Relaxed point defects in CaTiO3 (R-3)

Each is one defect in a periodic cell, named by the atoms that it adds and removes. Nearby atoms may have rearranged, and its site needn't be the most stable one. Unless it was free, the lattice is the bulk crystal's, which may come from another functional.

O in place of one Ti atom (Ca12O37Ti11, charge -3, atomic moments summing to 0.9 μB), loosely relaxed in r2SCAN:
60
Lattice="-2.6423 -7.6275 5.003 -7.9268 1.5255 5.003 -7.9268 -1.5255 -5.003" pbc="T T T"
Ca -7.876 -1.594 -2.568
O -9.062 -3.114 -1.246
O -11.639 -1.798 -1.159
O -5.941 -1.649 -1.238
O -9.133 -6.351 -1.12
O -11.324 -4.69 -1.01
Ti -10.615 -3.139 -0.316
Ti -5.237 -2.936 -0.189
Ti -13.16 -1.463 0.229
Ti -10.643 -6.186 0.293
Ti -2.49 -1.563 0.254
O -8.446 -2.124 0.92
O -7.053 -6.298 1.01
O -12.56 0.152 1.035
O -9.579 -7.46 1.133
O -12.36 -6.375 1.085
O -10.068 -4.579 1.137
O -14.766 -1.792 1.144
O -1.981 0.068 1.123
O -4.69 -4.685 1.23
O -12.098 -2.701 1.17
O -9.772 -1.857 1.16
O -6.323 -2.688 1.263
O -3.933 -1.982 1.294
Ca -7.866 -4.295 1.756
Ca -5.395 -0.311 1.911
Ca -13.117 -4.494 2.057
Ca -2.714 -4.311 2.084
Ca -10.613 -0.042 2.171
Ca -13.39 -7.597 2.879
Ca -7.9 -7.321 2.917
Ca -15.747 -3.257 2.876
Ca -10.473 -3.227 3.092
Ca -5.409 -3.224 3.156
O -11.314 -7.534 3.695
O -14.363 -5.687 3.725
O -8.309 -3.022 3.74
O -16.396 -7.669 3.837
O -9.1 -5.59 3.785
O -6.485 -5.074 3.751
O -8.845 -0.173 3.84
O -5.867 -7.774 3.917
O -3.72 -5.792 3.883
O -11.8 -4.763 3.909
O -13.81 -2.992 3.95
O -6.159 -1.212 3.906
O -11.305 -1.35 4.009
Ti -15.887 -6.081 4.724
Ti -7.819 -1.481 4.718
Ti -10.681 -6.244 4.751
Ti -5.339 -6.184 4.771
Ti -8.015 -4.594 5.174
Ti -13.206 -4.538 5.236
O -6.99 -5.978 6.042
O -7.169 -3.043 5.962
O -9.886 -7.164 6.087
O -12.256 -5.946 6.091
O -9.604 -4.498 6.073
O -9.269 -1.31 6.085
Ca -10.509 -5.943 7.842

Ca in place of one O atom (Ca13O35Ti12, charge +2), relaxed in r2SCAN:
60
Lattice="-2.6423 -7.6275 5.003 -7.9268 1.5255 5.003 -7.9268 -1.5255 -5.003" pbc="T T T"
Ca -7.781 -1.327 -3.05
Ca -10.514 -3.028 -2.451
O -8.994 -6.196 -1.091
O -6.446 -1.827 -1.149
O -11.202 -4.554 -0.999
O -11.638 -1.706 -1.03
Ti -5.292 -3.032 -0.198
Ti -2.588 -1.533 -0.158
Ti -10.582 -6.075 0.207
Ti -7.893 -1.59 0.208
Ti -13.269 -1.412 0.19
Ti -10.701 -3.056 0.258
O -1.974 -0.016 1.029
O -12.204 -6.476 1.133
O -6.866 -6.356 1.124
O -4.589 -4.48 1.093
O -6.828 -2.905 1.084
O -14.92 -1.77 1.069
O -4.25 -1.746 1.062
O -7.464 0.015 1.14
O -12.721 0.157 1.105
O -9.394 -7.168 1.164
O -9.49 -1.981 1.232
O -10.241 -4.528 1.349
O -12.188 -2.563 1.323
Ca -10.57 -0.073 1.798
Ca -13.048 -4.56 2.046
Ca -8.057 -4.645 2.043
Ca -5.411 0.054 2.04
Ca -15.624 -3.08 2.93
Ca -7.791 -7.647 2.995
Ca -13.25 -7.505 2.983
Ca -5.383 -3.158 2.951
Ca -10.547 -2.997 3.27
O -5.631 -7.669 3.722
O -11.643 -1.078 3.747
O -9.017 -0.439 3.744
O -11.18 -7.746 3.874
O -16.479 -7.6 3.897
O -8.894 -5.889 3.924
O -3.562 -5.76 3.902
O -14.232 -5.689 3.853
O -11.619 -4.881 3.903
O -6.36 -4.948 3.866
O -8.393 -3.19 3.901
O -13.616 -3.074 3.87
O -6.244 -1.231 3.885
Ti -10.554 -6.19 4.77
Ti -5.222 -6.101 4.8
Ti -15.842 -5.994 4.772
Ti -7.855 -1.605 4.795
Ti -7.88 -4.648 5.251
Ti -13.153 -4.543 5.256
O -6.783 -5.938 6.117
O -12.11 -5.843 6.126
O -7.264 -3.023 6.117
O -9.507 -1.332 6.051
O -9.49 -4.97 6.159
Ca -10.468 -3.178 7.063
Ca -10.676 -6.158 7.97

Ca in place of one O atom (Ca13O35Ti12, charge +4), loosely relaxed in r2SCAN:
60
Lattice="-2.6423 -7.6275 5.003 -7.9268 1.5255 5.003 -7.9268 -1.5255 -5.003" pbc="T T T"
Ca -7.806 -1.161 -3.103
Ca -10.498 -3.102 -2.472
O -6.55 -1.899 -1.175
O -8.957 -6.057 -1.044
O -11.276 -4.52 -0.953
O -11.642 -1.743 -1.038
Ti -5.295 -3.077 -0.177
Ti -2.606 -1.547 -0.177
Ti -10.557 -6.032 0.245
Ti -13.436 -1.323 0.184
Ti -10.993 -3.047 0.274
Ti -7.771 -1.464 0.263
O -9.517 -2.011 0.765
O -15.03 -1.658 1.039
O -4.556 -4.481 1.091
O -6.831 -2.914 1.09
O -4.24 -1.759 1.067
O -1.987 -0.055 1.06
O -12.734 0.167 1.1
O -9.317 -7.047 1.209
O -12.106 -6.577 1.214
O -6.812 -6.381 1.161
O -7.342 0.004 1.192
O -12.346 -2.595 1.348
O -10.349 -4.464 1.394
Ca -10.569 -0.105 1.742
Ca -8.109 -4.703 2.011
Ca -13.023 -4.68 2.066
Ca -5.312 0.101 2.082
Ca -15.512 -3.125 2.821
Ca -7.739 -7.701 3.036
Ca -5.444 -3.151 2.952
Ca -13.244 -7.509 3.061
Ca -10.587 -2.999 3.354
O -5.558 -7.666 3.725
O -11.71 -1.035 3.717
O -9.095 -0.536 3.654
O -8.387 -3.215 3.845
O -11.157 -7.791 3.94
O -16.51 -7.539 3.911
O -8.851 -5.92 3.93
O -14.231 -5.668 3.865
O -6.324 -4.972 3.89
O -11.592 -4.917 3.908
O -13.57 -3.106 3.881
O -6.285 -1.174 3.882
O -3.499 -5.751 3.956
Ti -7.902 -1.637 4.731
Ti -10.507 -6.138 4.782
Ti -5.176 -6.113 4.835
Ti -15.825 -5.926 4.803
Ti -7.826 -4.663 5.227
Ti -13.126 -4.56 5.287
O -9.505 -1.374 6.016
O -12.074 -5.882 6.128
O -9.476 -4.985 6.127
O -7.228 -3.007 6.059
O -6.724 -5.881 6.163
Ca -10.44 -3.219 7.09
Ca -10.713 -6.198 8.003

Ca in place of one O atom (Ca13O35Ti12, charge +3, atomic moments summing to 0.5 μB), loosely relaxed in r2SCAN:
60
Lattice="-2.6423 -7.6275 5.003 -7.9268 1.5255 5.003 -7.9268 -1.5255 -5.003" pbc="T T T"
Ca -7.821 -1.233 -3.056
Ca -10.514 -3.106 -2.467
O -6.497 -1.846 -1.153
O -8.962 -6.138 -1.071
O -11.259 -4.562 -0.97
O -11.641 -1.748 -1.043
Ti -5.309 -3.042 -0.193
Ti -2.607 -1.54 -0.172
Ti -10.558 -6.059 0.222
Ti -7.868 -1.535 0.24
Ti -13.365 -1.37 0.177
Ti -10.85 -3.045 0.253
O -14.99 -1.694 1.037
O -1.995 -0.052 1.046
O -6.814 -6.387 1.15
O -4.584 -4.463 1.102
O -6.863 -2.92 1.079
O -9.558 -1.949 1.07
O -4.269 -1.749 1.051
O -12.728 0.145 1.1
O -9.337 -7.111 1.194
O -12.125 -6.557 1.191
O -7.405 -0.016 1.159
O -12.289 -2.628 1.297
O -10.283 -4.493 1.359
Ca -10.569 -0.02 1.766
Ca -8.083 -4.705 2.028
Ca -5.358 0.089 2.041
Ca -13.03 -4.648 2.067
Ca -15.581 -3.06 2.883
Ca -5.434 -3.141 2.945
Ca -7.769 -7.698 3.023
Ca -13.257 -7.533 3.026
Ca -10.547 -2.956 3.275
O -5.594 -7.659 3.72
O -11.697 -1.037 3.714
O -9.072 -0.491 3.69
O -11.191 -7.754 3.936
O -16.467 -7.572 3.894
O -8.854 -5.913 3.938
O -3.51 -5.778 3.938
O -14.204 -5.691 3.872
O -6.323 -4.953 3.888
O -11.572 -4.863 3.913
O -8.38 -3.207 3.868
O -13.596 -3.089 3.874
O -6.286 -1.184 3.865
Ti -10.522 -6.146 4.779
Ti -5.186 -6.11 4.819
Ti -15.817 -5.958 4.791
Ti -7.888 -1.622 4.759
Ti -7.835 -4.65 5.244
Ti -13.124 -4.529 5.272
O -9.531 -1.377 6.003
O -6.734 -5.897 6.147
O -12.05 -5.818 6.14
O -7.25 -2.998 6.096
O -9.452 -5 6.157
Ca -10.457 -3.225 7.07
Ca -10.668 -6.199 7.997

Ca in place of one O atom (Ca13O35Ti12, charge +1, atomic moments summing to 0.9 μB), loosely relaxed in r2SCAN:
60
Lattice="-2.6423 -7.6275 5.003 -7.9268 1.5255 5.003 -7.9268 -1.5255 -5.003" pbc="T T T"
Ca -7.771 -1.338 -3.048
Ca -10.517 -3.037 -2.472
O -8.99 -6.196 -1.09
O -6.43 -1.823 -1.15
O -11.668 -1.692 -1.062
O -11.215 -4.582 -1.017
Ti -5.276 -3.03 -0.206
Ti -2.591 -1.544 -0.085
Ti -10.581 -6.06 0.216
Ti -10.688 -3.039 0.188
Ti -7.896 -1.601 0.198
Ti -13.252 -1.43 0.192
O -12.2 -6.451 1.13
O -6.861 -6.363 1.13
O -4.602 -4.488 1.107
O -6.862 -2.923 1.076
O -14.924 -1.774 1.063
O -4.313 -1.76 1.091
O -7.451 0.015 1.127
O -1.959 0.032 1.061
O -12.711 0.149 1.109
O -9.388 -7.169 1.169
O -9.512 -1.94 1.197
O -10.229 -4.52 1.337
O -12.192 -2.582 1.308
Ca -10.572 -0.054 1.874
Ca -8.058 -4.659 2.043
Ca -13.045 -4.562 2.056
Ca -5.407 0.071 2.053
Ca -15.636 -3.075 2.92
Ca -5.4 -3.148 2.936
Ca -7.793 -7.645 2.998
Ca -13.223 -7.513 2.973
Ca -10.54 -2.996 3.212
O -5.656 -7.658 3.734
O -9.001 -0.438 3.739
O -11.649 -1.119 3.759
O -11.154 -7.722 3.859
O -16.501 -7.586 3.904
O -8.887 -5.884 3.925
O -3.557 -5.78 3.909
O -14.227 -5.708 3.857
O -11.611 -4.866 3.908
O -6.359 -4.934 3.87
O -8.398 -3.188 3.898
O -13.635 -3.092 3.879
O -6.241 -1.229 3.883
Ti -10.547 -6.18 4.774
Ti -5.222 -6.119 4.79
Ti -15.847 -6.006 4.773
Ti -7.876 -1.584 4.785
Ti -7.866 -4.634 5.254
Ti -13.154 -4.542 5.257
O -6.778 -5.932 6.124
O -12.106 -5.848 6.125
O -7.244 -3.029 6.118
O -9.477 -1.372 6.076
O -9.48 -4.963 6.164
Ca -10.478 -3.183 7.074
Ca -10.677 -6.167 7.967

Ca in place of one O atom (Ca13O35Ti12, charge -1, atomic moments summing to 0.9 μB), loosely relaxed in r2SCAN:
60
Lattice="-2.6423 -7.6275 5.003 -7.9268 1.5255 5.003 -7.9268 -1.5255 -5.003" pbc="T T T"
Ca -7.754 -1.337 -3.083
Ca -10.536 -3.019 -2.477
O -6.421 -1.847 -1.16
O -8.945 -6.157 -1.1
O -11.256 -4.57 -1.079
O -11.686 -1.649 -1.097
Ti -5.266 -3.043 -0.201
Ti -2.612 -1.551 -0.079
Ti -10.569 -6.041 0.182
Ti -10.677 -3.03 0.153
Ti -7.896 -1.599 0.188
Ti -13.207 -1.47 0.204
O -12.236 -6.422 1.115
O -4.609 -4.491 1.115
O -6.893 -2.943 1.062
O -14.936 -1.78 1.067
O -4.36 -1.754 1.098
O -7.413 0.035 1.113
O -1.937 0.042 1.071
O -12.701 0.101 1.128
O -9.333 -7.176 1.207
O -6.828 -6.378 1.161
O -9.532 -1.847 1.158
O -10.168 -4.5 1.34
O -12.223 -2.633 1.33
Ca -10.597 -0.021 1.92
Ca -8.047 -4.692 2.04
Ca -13.07 -4.575 2.072
Ca -5.399 0.091 2.085
Ca -13.193 -7.516 2.95
Ca -5.417 -3.13 2.939
Ca -15.65 -3.042 2.913
Ca -7.832 -7.647 2.999
Ca -10.524 -3.023 3.12
O -8.979 -0.42 3.746
O -11.113 -7.703 3.831
O -5.728 -7.657 3.754
O -11.648 -1.192 3.768
O -16.534 -7.579 3.915
O -8.881 -5.875 3.929
O -14.188 -5.756 3.898
O -3.541 -5.843 3.901
O -11.598 -4.852 3.917
O -6.365 -4.918 3.868
O -8.399 -3.175 3.889
O -13.672 -3.112 3.902
O -6.242 -1.234 3.89
Ti -10.534 -6.169 4.785
Ti -5.197 -6.11 4.785
Ti -15.889 -6.018 4.782
Ti -7.894 -1.567 4.798
Ti -13.162 -4.564 5.252
Ti -7.852 -4.625 5.25
O -12.096 -5.862 6.131
O -6.805 -5.932 6.13
O -7.238 -3.036 6.124
O -9.474 -1.383 6.1
O -9.489 -4.938 6.164
Ca -10.487 -3.173 7.12
Ca -10.655 -6.177 7.956

Ca in place of one Ti atom (Ca13O36Ti11, charge -2), loosely relaxed in r2SCAN:
60
Lattice="-2.6423 -7.6275 5.003 -7.9268 1.5255 5.003 -7.9268 -1.5255 -5.003" pbc="T T T"
Ca -7.968 -1.503 -2.967
Ca -7.878 -4.508 -2.078
O -6.268 -1.954 -1.267
O -9.109 -2.807 -1.244
O -8.965 -6.287 -1.093
O -11.706 -1.763 -1.109
O -11.214 -4.692 -1.044
Ti -5.323 -3.13 -0.225
Ti -10.601 -3.022 -0.202
Ti -13.243 -1.539 0.231
Ti -2.687 -1.548 0.238
Ti -10.572 -6.08 0.256
Ca -7.93 -1.537 0.298
O -9.467 -7.378 1.118
O -4.576 -4.651 1.118
O -6.652 -3.089 1.145
O -12.332 -2.901 1.087
O -14.933 -1.763 1.055
O -12.68 0.02 1.124
O -2.141 0.056 1.143
O -6.877 -6.479 1.159
O -12.184 -6.449 1.154
O -10.002 -4.54 1.155
O -9.926 -1.866 1.162
O -4.284 -1.847 1.156
Ca -13.235 -4.676 2.089
Ca -7.901 -4.661 2.057
Ca -2.614 -4.487 2.131
Ca -10.643 0.019 2.109
Ca -5.185 0.053 2.052
Ca -13.159 -7.66 3.008
Ca -8.007 -7.665 2.969
Ca -10.599 -3.087 2.975
Ca -5.303 -3.027 2.968
O -11.032 -7.549 3.73
O -8.457 -3.056 3.82
O -6.326 -1.16 3.804
O -9.014 -0.184 3.848
O -5.935 -7.668 3.928
O -16.42 -7.63 3.865
O -14.2 -5.861 3.89
O -3.633 -5.847 3.907
O -8.857 -5.745 3.878
O -11.671 -4.834 3.89
O -6.325 -4.811 3.893
O -13.764 -3.188 3.887
O -11.503 -1.255 3.935
Ti -7.946 -1.469 4.714
Ti -15.839 -6.096 4.774
Ti -10.5 -6.127 4.756
Ti -5.282 -6.1 4.784
Ti -7.924 -4.503 5.242
Ti -13.13 -4.626 5.26
O -9.793 -7.279 6.112
O -12.103 -5.964 6.102
O -9.565 -4.667 6.076
O -7.329 -2.915 6.085
O -9.48 -1.255 6.1
O -6.822 -5.739 6.171
Ca -10.531 -6.068 7.893

Ca in place of one Ti atom (Ca13O36Ti11, charge -1, atomic moments summing to 0.9 μB), loosely relaxed in r2SCAN:
60
Lattice="-2.6423 -7.6275 5.003 -7.9268 1.5255 5.003 -7.9268 -1.5255 -5.003" pbc="T T T"
Ca -7.953 -1.504 -2.977
Ca -7.888 -4.508 -2.068
O -6.286 -1.952 -1.254
O -9.106 -2.783 -1.235
O -8.964 -6.297 -1.093
O -11.206 -4.696 -1.075
O -11.714 -1.773 -1.116
Ti -10.625 -3.055 -0.241
Ti -5.316 -3.143 -0.214
Ti -2.687 -1.551 0.244
Ti -13.257 -1.511 0.217
Ti -10.566 -6.087 0.258
Ca -7.943 -1.529 0.302
O -9.46 -7.365 1.127
O -4.581 -4.64 1.112
O -10.007 -4.526 1.134
O -6.67 -3.08 1.142
O -12.279 -2.876 1.094
O -14.916 -1.786 1.066
O -9.961 -1.836 1.144
O -12.7 0.024 1.134
O -2.131 0.049 1.145
O -6.874 -6.487 1.169
O -12.176 -6.447 1.159
O -4.288 -1.845 1.154
Ca -7.91 -4.665 2.045
Ca -13.234 -4.667 2.087
Ca -5.168 0.048 2.055
Ca -10.668 0.062 2.115
Ca -13.151 -7.666 3.014
Ca -8.013 -7.661 2.993
Ca -10.594 -3.066 2.975
Ca -5.31 -3.036 2.952
O -11.017 -7.54 3.735
O -8.458 -3.066 3.826
O -6.329 -1.166 3.808
O -9.024 -0.203 3.846
O -5.93 -7.663 3.936
O -16.422 -7.64 3.877
O -14.191 -5.862 3.899
O -3.626 -5.843 3.91
O -8.86 -5.735 3.875
O -11.664 -4.815 3.876
O -6.328 -4.815 3.902
O -13.767 -3.193 3.887
O -11.525 -1.246 3.927
Ti -10.521 -6.081 4.716
Ti -7.952 -1.479 4.716
Ti -15.838 -6.09 4.781
Ti -5.268 -6.108 4.793
Ti -7.875 -4.521 5.225
Ti -13.151 -4.624 5.261
O -9.782 -7.255 6.106
O -12.094 -5.95 6.091
O -9.54 -4.746 6.104
O -7.345 -2.937 6.096
O -9.483 -1.265 6.103
O -6.804 -5.748 6.175
Ca -10.532 -2.994 7.121
Ca -10.544 -6.08 7.919

Ti in place of one O atom (Ca12O35Ti13, charge +2), loosely relaxed in r2SCAN:
60
Lattice="-2.6423 -7.6275 5.003 -7.9268 1.5255 5.003 -7.9268 -1.5255 -5.003" pbc="T T T"
Ca -7.809 -1.426 -2.997
Ca -7.822 -4.587 -2.031
O -11.083 -4.552 -1.272
O -11.628 -1.796 -1.272
O -8.989 -6.312 -1.111
O -6.405 -1.822 -1.132
Ti -5.292 -3.096 -0.212
Ti -10.605 -3.052 -0.03
Ti -2.633 -1.525 0.074
Ti -10.526 -6.124 0.202
Ti -13.251 -1.48 0.209
Ti -7.855 -1.519 0.218
O -9.425 -7.271 1.15
O -12.184 -6.407 1.109
O -6.883 -6.401 1.135
O -10.089 -4.523 1.15
O -4.664 -4.512 1.109
O -6.854 -2.882 1.087
O -12.156 -2.703 1.149
O -9.531 -1.88 1.055
O -14.86 -1.799 1.098
O -12.647 0.079 1.102
O -4.272 -1.785 1.248
O -7.421 0.028 1.157
O -2.055 0.01 1.289
Ca -13.154 -4.566 2.032
Ca -7.992 -4.632 2.05
Ca -10.546 -0.039 1.979
Ca -5.364 0.119 2.048
Ti -2.648 -1.5 2.482
Ca -5.37 -3.099 2.93
Ca -7.84 -7.647 2.982
Ca -13.161 -7.52 2.991
Ca -10.575 -3.036 3.046
O -11.08 -7.704 3.871
O -16.449 -7.644 3.901
O -5.739 -7.648 3.878
O -8.884 -5.838 3.911
O -3.596 -5.783 3.907
O -14.212 -5.731 3.869
O -11.624 -4.865 3.883
O -6.361 -4.868 3.876
O -13.686 -3.095 3.863
O -8.476 -3.136 3.912
O -11.607 -1.177 3.866
O -6.282 -1.23 3.883
O -9.015 -0.354 3.865
Ti -15.819 -6.066 4.768
Ti -10.541 -6.131 4.768
Ti -5.277 -6.044 4.798
Ti -7.879 -1.559 4.787
Ti -13.173 -4.58 5.258
Ti -7.913 -4.592 5.256
O -12.108 -5.853 6.132
O -6.777 -5.833 6.141
O -7.348 -2.991 6.14
O -9.508 -4.967 6.164
O -9.497 -1.229 6.284
Ca -10.517 -3.163 7.051
Ca -10.632 -6.137 7.99

Ti in place of one O atom (Ca12O35Ti13, charge +4, atomic moments summing to 1.5 μB), loosely relaxed in r2SCAN:
60
Lattice="-2.6423 -7.6275 5.003 -7.9268 1.5255 5.003 -7.9268 -1.5255 -5.003" pbc="T T T"
Ca -7.808 -1.384 -2.986
O -11.033 -4.482 -1.273
O -11.521 -1.812 -1.272
O -9.001 -6.315 -1.102
O -6.433 -1.81 -1.116
Ti -5.316 -3.13 -0.226
Ti -2.594 -1.523 -0.041
Ti -10.681 -3.07 0.078
Ti -10.524 -6.147 0.202
Ti -13.329 -1.43 0.241
Ti -7.771 -1.449 0.282
O -9.482 -1.935 0.973
O -12.187 -6.43 1.112
O -6.886 -6.395 1.13
O -4.635 -4.512 1.061
O -6.809 -2.884 1.099
O -14.886 -1.777 1.123
O -12.664 0.092 1.123
O -9.424 -7.255 1.164
O -10.138 -4.525 1.175
O -12.149 -2.687 1.162
O -7.371 0.03 1.213
O -1.589 -2.724 1.263
O -4.225 -1.762 1.256
O -2.051 -0.024 1.288
Ca -10.538 -0.08 1.892
Ca -13.171 -4.582 2.012
Ca -8.011 -4.625 2.043
Ca -5.334 0.144 2.093
Ti -2.708 -1.501 2.427
Ca -15.755 -3.106 2.946
Ca -5.357 -3.135 2.927
Ca -7.802 -7.641 3
Ca -13.158 -7.485 2.99
Ca -10.601 -3.06 3.15
O -13.688 -3.094 3.832
O -9.008 -0.382 3.829
O -11.115 -7.766 3.945
O -16.459 -7.667 3.931
O -5.67 -7.641 3.854
O -8.905 -5.844 3.905
O -14.236 -5.715 3.862
O -3.612 -5.713 3.886
O -11.648 -4.916 3.856
O -6.382 -4.883 3.866
O -8.472 -3.14 3.898
O -6.24 -1.254 3.928
O -11.622 -1.138 3.852
Ti -10.553 -6.12 4.767
Ti -15.815 -6.047 4.786
Ti -5.281 -6.017 4.801
Ti -7.857 -1.594 4.775
Ti -7.932 -4.615 5.242
Ti -13.177 -4.599 5.255
O -12.113 -5.869 6.123
O -6.781 -5.825 6.135
O -9.536 -4.977 6.146
O -7.381 -2.989 6.133
Ca -10.5 -3.155 7.033
Ca -10.665 -6.104 8.003

Ti in place of one O atom (Ca12O35Ti13, charge +6), loosely relaxed in r2SCAN:
60
Lattice="-2.6423 -7.6275 5.003 -7.9268 1.5255 5.003 -7.9268 -1.5255 -5.003" pbc="T T T"
Ca -7.816 -1.255 -3.008
O -10.929 -4.389 -1.297
O -11.409 -1.84 -1.29
O -8.967 -6.28 -1.077
O -6.493 -1.848 -1.139
Ti -5.365 -3.177 -0.25
Ti -2.516 -1.553 -0.229
Ti -10.491 -6.125 0.204
Ti -10.816 -3.065 0.152
Ti -13.439 -1.375 0.302
Ti -7.726 -1.439 0.307
O -9.482 -1.988 0.821
O -4.585 -4.483 1.011
O -12.136 -6.504 1.146
O -6.812 -2.945 1.077
O -15.015 -1.716 1.105
O -9.367 -7.16 1.204
O -6.836 -6.415 1.165
O -10.236 -4.506 1.212
O -12.216 -2.657 1.213
O -1.712 -2.68 1.249
O -12.698 0.099 1.172
O -4.285 -1.683 1.259
O -2.061 -0.117 1.3
O -7.375 0.017 1.257
Ca -10.519 -0.097 1.727
Ca -8.064 -4.69 2.03
Ca -13.165 -4.642 2.023
Ca -5.373 0.25 2.133
Ti -2.868 -1.496 2.328
Ca -5.383 -3.182 2.902
Ca -15.766 -3.085 2.916
Ca -13.141 -7.484 3.007
Ca -7.749 -7.676 3.057
Ca -10.61 -3.067 3.218
O -8.995 -0.449 3.742
O -5.57 -7.634 3.839
O -13.702 -3.121 3.805
O -11.642 -1.094 3.84
O -8.879 -5.873 3.937
O -14.211 -5.738 3.9
O -3.593 -5.643 3.883
O -11.634 -4.939 3.867
O -6.366 -4.906 3.876
O -8.445 -3.171 3.874
O -11.121 -7.789 3.983
O -16.491 -7.653 3.986
O -6.187 -1.28 3.975
Ti -10.54 -6.133 4.786
Ti -15.791 -6.012 4.829
Ti -5.248 -5.994 4.821
Ti -7.809 -1.654 4.752
Ti -7.918 -4.645 5.233
Ti -13.151 -4.61 5.264
O -12.08 -5.853 6.142
O -7.394 -2.962 6.131
O -6.737 -5.803 6.154
O -9.497 -5.013 6.169
Ca -10.461 -3.175 7.026
Ca -10.703 -6.078 8.023

Ti in place of one O atom (Ca12O35Ti13, charge -2), loosely relaxed in r2SCAN:
60
Lattice="-2.6423 -7.6275 5.003 -7.9268 1.5255 5.003 -7.9268 -1.5255 -5.003" pbc="T T T"
Ca -7.789 -1.422 -3.058
Ca -7.797 -4.468 -2.036
O -11.127 -4.571 -1.254
O -11.688 -1.764 -1.276
O -6.432 -1.855 -1.162
O -8.926 -6.205 -1.115
Ti -5.255 -3.078 -0.152
Ti -10.605 -3.011 -0.042
Ti -2.683 -1.541 0.046
Ti -10.531 -6.055 0.179
Ti -13.178 -1.54 0.151
Ti -7.889 -1.543 0.166
O -9.603 -1.746 1.029
O -12.192 -6.366 1.127
O -4.609 -4.515 1.147
O -6.916 -2.915 1.077
O -14.892 -1.795 1.085
O -7.368 0.021 1.12
O -12.661 0.052 1.102
O -9.395 -7.251 1.165
O -6.85 -6.429 1.179
O -9.987 -4.484 1.168
O -12.181 -2.819 1.196
O -4.331 -1.81 1.233
O -2.01 0.019 1.239
Ca -10.608 0.012 2.016
Ca -7.953 -4.675 2.073
Ca -13.209 -4.604 2.1
Ca -5.363 0.128 2.064
Ti -2.636 -1.499 2.483
Ca -5.385 -3.084 2.925
Ca -7.905 -7.683 2.965
Ca -13.118 -7.568 2.99
Ca -10.552 -3.04 2.977
O -11.03 -7.663 3.791
O -11.614 -1.209 3.794
O -6.29 -1.228 3.85
O -9.021 -0.311 3.849
O -5.842 -7.651 3.873
O -16.514 -7.603 3.888
O -8.842 -5.872 3.925
O -3.544 -5.853 3.948
O -14.163 -5.827 3.923
O -11.592 -4.824 3.894
O -6.327 -4.839 3.906
O -13.735 -3.16 3.935
O -8.475 -3.173 3.9
Ti -15.866 -6.072 4.776
Ti -10.534 -6.137 4.789
Ti -7.914 -1.521 4.844
Ti -5.246 -6.083 4.853
Ti -13.178 -4.578 5.243
Ti -7.903 -4.567 5.223
O -12.083 -5.901 6.119
O -6.77 -5.838 6.173
O -9.506 -4.935 6.169
O -7.358 -2.98 6.173
O -9.508 -1.237 6.247
Ca -10.473 -3.145 7.109
Ca -10.638 -6.162 7.948

Ti in place of one O atom (Ca12O35Ti13, charge +3, atomic moments summing to 0.7 μB), loosely relaxed in r2SCAN:
60
Lattice="-2.6423 -7.6275 5.003 -7.9268 1.5255 5.003 -7.9268 -1.5255 -5.003" pbc="T T T"
Ca -7.791 -1.378 -3.022
O -11.097 -4.524 -1.258
O -11.629 -1.807 -1.257
O -8.975 -6.277 -1.096
O -6.441 -1.84 -1.139
Ti -5.318 -3.126 -0.218
Ti -10.661 -3.062 0.031
Ti -2.648 -1.529 0.006
Ti -10.514 -6.117 0.208
Ti -13.281 -1.458 0.2
Ti -7.815 -1.474 0.25
O -9.519 -1.882 0.985
O -12.16 -6.436 1.128
O -4.645 -4.511 1.087
O -6.861 -2.908 1.074
O -14.895 -1.775 1.077
O -12.662 0.075 1.108
O -9.393 -7.231 1.166
O -6.854 -6.419 1.154
O -10.106 -4.519 1.173
O -12.194 -2.707 1.15
O -4.275 -1.766 1.237
O -7.384 0.011 1.19
O -1.608 -2.731 1.286
O -2.054 -0.031 1.312
Ca -10.549 -0.048 1.932
Ca -13.16 -4.594 2.022
Ca -8.001 -4.663 2.053
Ca -5.335 0.154 2.057
Ti -2.674 -1.501 2.455
Ca -15.729 -3.063 2.946
Ca -5.378 -3.089 2.914
Ca -7.819 -7.673 3.004
Ca -13.158 -7.518 3.01
Ca -10.59 -3.032 3.079
O -13.677 -3.11 3.849
O -11.646 -1.147 3.844
O -9.041 -0.392 3.843
O -11.087 -7.734 3.905
O -16.459 -7.629 3.912
O -5.706 -7.632 3.886
O -8.868 -5.864 3.927
O -3.576 -5.772 3.915
O -14.208 -5.729 3.876
O -11.611 -4.888 3.873
O -6.349 -4.863 3.876
O -8.475 -3.151 3.903
O -6.294 -1.221 3.867
Ti -10.532 -6.122 4.767
Ti -15.814 -6.047 4.777
Ti -5.263 -6.015 4.803
Ti -7.867 -1.57 4.768
Ti -13.166 -4.595 5.263
Ti -7.911 -4.596 5.253
O -12.09 -5.865 6.129
O -6.754 -5.806 6.149
O -7.361 -2.978 6.13
O -9.507 -4.983 6.164
Ca -10.509 -3.171 7.06
Ca -10.646 -6.148 8.008
